Relaxed structures: Pm-3m YAg(111) on Fm-3m CoSi2(111)

4 cells of YAg(111) on 7 of CoSi2(111), with [01-1] along [2-31]; the film is strained by −2.8% and −2.8% in the plane and +2.6% along its normal. The learned potential PET-MAD placed the film on the substrate, for up to three pairs of terminations. DFT then relaxed up to 6 Å on each side of the interface, with the rest of the substrate held and the rest of the film rigid, and the same atoms of each slab alone.

The interface (24 Ag, 28 Co, 56 Si and 24 Y atoms), relaxed in r2SCAN+rVV10:
132
Lattice="-1.8766 9.7513 0 -7.5065 -6.5009 0 0 0 38.4" pbc="T T F"
Si -7.512 -4.333 7.34
Si -5.635 -1.082 7.34
Si -1.882 -1.083 7.34
Si -7.512 2.168 7.34
Si -3.759 2.168 7.34
Si -5.635 5.418 7.34
Si -1.882 5.418 7.34
Co -5.634 -3.252 7.957
Co -7.511 -0.002 7.957
Co -3.757 -0.002 7.957
Co -0.004 -0.002 7.957
Co -5.634 3.248 7.957
Co -1.881 3.248 7.957
Co -3.757 6.499 7.957
Si -7.51 -2.167 8.733
Si -3.757 -2.167 8.733
Si -5.634 1.083 8.733
Si -1.881 1.083 8.733
Si -7.51 4.333 8.733
Si -3.757 4.333 8.733
Si -1.881 7.584 8.733
Si -5.633 -3.249 10.257
Si -7.509 0.002 10.257
Si -3.756 0.001 10.257
Si -0.003 0.001 10.257
Si -5.633 3.252 10.257
Si -1.879 3.252 10.257
Si -3.756 6.502 10.257
Co -7.513 -2.167 11.03
Co -3.76 -2.167 11.03
Co -5.637 1.084 11.03
Co -1.883 1.084 11.03
Co -7.513 4.334 11.03
Co -3.76 4.334 11.03
Co -1.883 7.585 11.03
Si -7.51 -4.333 11.797
Si -5.633 -1.083 11.797
Si -1.88 -1.083 11.797
Si -7.51 2.168 11.797
Si -3.757 2.168 11.797
Si -5.633 5.418 11.797
Si -1.88 5.418 11.797
Si -7.507 -2.171 13.325
Si -3.74 -2.16 13.327
Si -5.623 1.085 13.327
Si -1.878 1.082 13.329
Si -7.518 4.348 13.329
Si -3.754 4.317 13.33
Si -1.88 7.583 13.328
Co -7.524 -4.329 14.116
Co -5.615 -1.082 14.081
Co -1.867 -1.073 14.114
Co -7.508 2.184 14.076
Co -3.745 2.153 14.118
Co -5.626 5.426 14.085
Co -1.884 5.41 14.084
Si -5.642 -3.239 14.836
Si -7.504 0.01 14.794
Si -5.626 3.253 14.836
Si -7.504 -6.491 14.888
Si -3.749 -0.004 14.893
Si -1.885 3.26 14.898
Si -3.747 6.517 14.854
Si -5.603 -1.085 16.345
Si -7.507 2.172 16.339
Si -5.626 5.43 16.333
Si -1.869 5.414 16.341
Si -7.549 -4.332 16.385
Si -1.856 -1.056 16.384
Si -3.727 2.128 16.385
Co -5.657 -3.26 17.135
Co -7.494 0.003 17.072
Co -5.609 3.229 17.127
Co -3.739 -0.017 17.239
Co -9.375 3.25 17.23
Co -3.732 6.531 17.166
Co -1.885 3.262 17.255
Si -7.463 4.338 17.694
Si -3.795 4.365 17.675
Si -3.775 -2.247 17.768
Si -7.493 -2.073 17.787
Si -5.691 1.041 17.793
Si -1.786 7.527 17.811
Si -1.86 1.08 17.899
Ag -5.675 4.788 19.556
Y -7.394 -4.152 19.693
Y -1.806 -1.255 19.693
Ag -4.723 -0.837 19.687
Y -3.865 2.177 19.668
Ag -8.176 2.865 19.681
Ag -2.314 4.717 19.666
Y -7.508 0.024 20.161
Ag -6.275 2.784 21.67
Ag -5.907 -2.205 21.76
Ag -1.867 1.094 21.752
Ag -2.809 6.325 21.793
Y -1.219 3.914 22.547
Y -5.637 5.567 22.452
Y -4.675 0.43 22.595
Y -9.154 2.413 22.585
Ag -2.615 -1.542 23.41
Ag -6.615 -4.607 23.481
Ag -7.538 0.026 23.575
Ag -3.92 3.249 23.552
Y -5.65 -2.077 24.728
Y -1.897 1.173 24.728
Y -6.588 2.798 24.728
Y -2.835 6.049 24.728
Ag -4.712 0.631 25.797
Ag -0.958 3.882 25.797
Ag -5.65 5.507 25.797
Ag -1.897 8.758 25.797
Y -6.588 -4.783 26.87
Y -2.834 -1.532 26.87
Y -7.526 0.093 26.87
Y -3.773 3.343 26.87
Ag -5.656 -2.074 28.052
Ag -1.903 1.176 28.052
Ag -6.594 2.801 28.052
Ag -2.841 6.052 28.052
Y -4.715 0.628 29.024
Y -0.962 3.879 29.024
Y -5.653 5.504 29.024
Y -1.9 8.754 29.024
Ag -6.595 -4.791 29.966
Ag -2.841 -1.541 29.966
Ag -7.533 0.084 29.966
Ag -3.78 3.335 29.966
Y -5.658 -2.083 31.092
Y -1.905 1.167 31.092
Y -6.596 2.793 31.092
Y -2.843 6.043 31.092

The strained slab of Pm-3m YAg(111) alone (24 Ag and 24 Y atoms), relaxed in r2SCAN+rVV10:
48
Lattice="-1.8766 9.7513 0 -7.5065 -6.5009 0 0 0 25.6" pbc="T T F"
Ag -4.706 0.647 7.168
Ag -0.945 3.89 7.171
Ag -5.635 5.517 7.17
Ag -1.893 8.767 7.173
Y -6.573 -4.773 7.792
Y -2.831 -1.518 7.793
Y -7.517 0.105 7.793
Y -3.76 3.354 7.795
Ag -5.643 -2.062 8.912
Ag -1.88 1.188 8.903
Ag -6.577 2.813 8.907
Ag -2.826 6.068 8.896
Y -4.698 0.65 10.025
Y -0.949 3.9 10.026
Y -5.636 5.524 10.026
Y -1.886 8.774 10.027
Ag -6.577 -4.768 10.976
Ag -2.825 -1.519 10.982
Ag -7.513 0.106 10.979
Ag -3.763 3.356 10.986
Y -5.638 -2.061 12.12
Y -1.885 1.19 12.12
Y -6.577 2.815 12.12
Y -2.823 6.065 12.12
Ag -4.7 0.648 13.19
Ag -0.947 3.898 13.19
Ag -5.638 5.524 13.19
Ag -1.885 8.774 13.19
Y -6.576 -4.766 14.262
Y -2.823 -1.516 14.262
Y -7.514 0.109 14.262
Y -3.761 3.36 14.262
Ag -5.644 -2.058 15.445
Ag -1.891 1.193 15.445
Ag -6.583 2.818 15.445
Ag -2.83 6.068 15.445
Y -4.704 0.645 16.416
Y -0.95 3.895 16.416
Y -5.642 5.52 16.416
Y -1.889 8.771 16.416
Ag -6.583 -4.775 17.358
Ag -2.83 -1.524 17.358
Ag -7.521 0.101 17.358
Ag -3.768 3.351 17.358
Y -5.646 -2.066 18.485
Y -1.893 1.184 18.485
Y -6.585 2.809 18.485
Y -2.831 6.06 18.485

The interface (24 Ag, 28 Co, 56 Si and 24 Y atoms), relaxed in r2SCAN+rVV10:
132
Lattice="-1.8766 9.7513 0 -7.5065 -6.5009 0 0 0 38.4" pbc="T T F"
Si -7.512 -4.333 7.249
Si -5.635 -1.082 7.249
Si -1.882 -1.083 7.249
Si -7.512 2.168 7.249
Si -3.759 2.168 7.249
Si -5.635 5.418 7.249
Si -1.882 5.418 7.249
Co -5.634 -3.252 7.866
Co -7.511 -0.002 7.866
Co -3.757 -0.002 7.866
Co -0.004 -0.002 7.866
Co -5.634 3.248 7.866
Co -1.881 3.248 7.866
Co -3.757 6.499 7.866
Si -7.51 -2.167 8.643
Si -3.757 -2.167 8.643
Si -5.634 1.083 8.643
Si -1.881 1.083 8.643
Si -7.51 4.333 8.643
Si -3.757 4.333 8.643
Si -1.881 7.584 8.643
Si -5.633 -3.249 10.167
Si -7.509 0.002 10.167
Si -3.756 0.001 10.167
Si -0.003 0.001 10.167
Si -5.633 3.252 10.167
Si -1.879 3.252 10.167
Si -3.756 6.502 10.167
Co -7.513 -2.167 10.939
Co -3.76 -2.167 10.939
Co -5.637 1.084 10.939
Co -1.883 1.084 10.939
Co -7.513 4.334 10.939
Co -3.76 4.334 10.939
Co -1.883 7.585 10.939
Si -7.51 -4.333 11.706
Si -5.633 -1.083 11.706
Si -1.88 -1.083 11.706
Si -7.51 2.168 11.706
Si -3.757 2.168 11.706
Si -5.633 5.418 11.706
Si -1.88 5.418 11.706
Si -7.511 -2.165 13.236
Si -3.764 -2.165 13.234
Si -5.627 1.097 13.237
Si -1.87 1.073 13.235
Si -7.508 4.336 13.231
Si -3.749 4.34 13.235
Si -1.878 7.582 13.235
Co -7.505 -4.331 14.005
Co -5.645 -1.067 14.006
Co -1.88 -1.098 14.008
Co -7.508 2.174 14.001
Co -3.737 2.179 14.006
Co -5.633 5.422 14.004
Co -1.876 5.422 14.016
Si -3.757 0.011 14.744
Si -5.633 -3.23 14.767
Si -7.516 0.024 14.788
Si -0.011 0.003 14.767
Si -5.625 3.254 14.762
Si -1.864 3.257 14.786
Si -3.765 6.497 14.784
Si -7.493 -4.341 16.258
Si -5.64 -1.051 16.282
Si -1.893 -1.104 16.281
Si -7.501 2.186 16.252
Si -3.721 2.164 16.283
Si -5.647 5.416 16.257
Si -1.874 5.42 16.278
Co -5.632 -3.233 17.073
Co -3.753 0.002 17.073
Co -0.011 -0.008 17.069
Co -7.542 0.073 17.119
Co -5.615 3.246 17.064
Co -1.794 3.255 17.12
Co -3.791 6.434 17.114
Si -7.507 4.331 17.643
Si -3.771 -2.133 17.723
Si -7.439 -2.037 17.695
Si -1.894 1.045 17.73
Si -5.582 1.085 17.744
Si -3.674 4.211 17.692
Si -2.014 7.576 17.681
Y -7.458 -4.182 19.396
Y -7.677 2.126 19.401
Y -5.519 5.286 19.393
Y -1.89 5.418 19.731
Y -3.736 -0.001 19.832
Ag -6.644 -0.555 20.906
Ag -2.795 2.768 20.92
Ag -3.742 7.513 20.932
Ag -7.509 4.33 21.334
Y -4.739 -2.644 22.073
Y -0.986 0.477 22.07
Y -5.563 2.128 22.076
Ag -7.737 -3.04 22.221
Ag -4.444 4.912 22.24
Ag -8.539 1.346 22.258
Ag -3.751 -0.024 23.097
Y -6.784 -0.584 23.903
Y -2.752 2.848 23.907
Y -3.658 7.383 23.901
Y -7.516 4.279 24.115
Ag -4.706 -2.748 25.084
Ag -0.953 0.502 25.084
Ag -5.644 2.128 25.084
Ag -1.891 5.378 25.084
Y -7.521 -3.29 26.153
Y -3.767 -0.039 26.153
Y -8.459 1.586 26.153
Y -4.706 4.836 26.153
Ag -6.585 -0.58 27.269
Ag -2.832 2.67 27.269
Ag -7.523 4.295 27.269
Ag -3.77 7.546 27.269
Y -4.708 -2.749 28.263
Y -0.954 0.502 28.263
Y -5.646 2.127 28.263
Y -1.893 5.378 28.263
Ag -7.523 -3.291 29.305
Ag -3.77 -0.041 29.305
Ag -8.461 1.584 29.305
Ag -4.708 4.835 29.305
Y -6.584 -0.58 30.432
Y -2.831 2.67 30.432
Y -7.523 4.295 30.432
Y -3.769 7.546 30.432
Ag -4.709 -2.744 31.16
Ag -0.956 0.506 31.16
Ag -5.647 2.131 31.16
Ag -1.894 5.382 31.16

The strained slab of Pm-3m YAg(111) alone (24 Ag and 24 Y atoms), relaxed in r2SCAN+rVV10:
48
Lattice="-1.8766 9.7513 0 -7.5065 -6.5009 0 0 0 25.6" pbc="T T F"
Y -7.53 -3.269 7.127
Y -3.777 -0.02 7.128
Y -8.467 1.605 7.127
Y -4.715 4.856 7.128
Ag -6.592 -0.564 8.199
Ag -2.839 2.686 8.198
Ag -7.531 4.311 8.198
Ag -3.777 7.562 8.197
Y -4.71 -2.717 9.233
Y -0.957 0.533 9.232
Y -5.648 2.159 9.233
Y -1.896 5.409 9.233
Ag -7.527 -3.264 10.231
Ag -3.774 -0.013 10.233
Ag -8.465 1.612 10.231
Ag -4.711 4.862 10.234
Y -6.59 -0.559 11.364
Y -2.835 2.691 11.365
Y -7.528 4.316 11.365
Y -3.774 7.567 11.365
Ag -4.715 -2.736 12.412
Ag -0.962 0.514 12.412
Ag -5.653 2.139 12.412
Ag -1.9 5.39 12.412
Y -7.53 -3.278 13.482
Y -3.776 -0.028 13.482
Y -8.468 1.598 13.482
Y -4.715 4.848 13.482
Ag -6.594 -0.568 14.597
Ag -2.841 2.682 14.597
Ag -7.532 4.307 14.597
Ag -3.779 7.558 14.597
Y -4.717 -2.737 15.591
Y -0.963 0.513 15.591
Y -5.655 2.139 15.591
Y -1.902 5.389 15.591
Ag -7.532 -3.28 16.633
Ag -3.779 -0.029 16.633
Ag -8.47 1.596 16.633
Ag -4.717 4.846 16.633
Y -6.593 -0.569 17.76
Y -2.84 2.682 17.76
Y -7.532 4.307 17.76
Y -3.778 7.557 17.76
Ag -4.718 -2.733 18.488
Ag -0.965 0.518 18.488
Ag -5.657 2.143 18.488
Ag -1.903 5.394 18.488
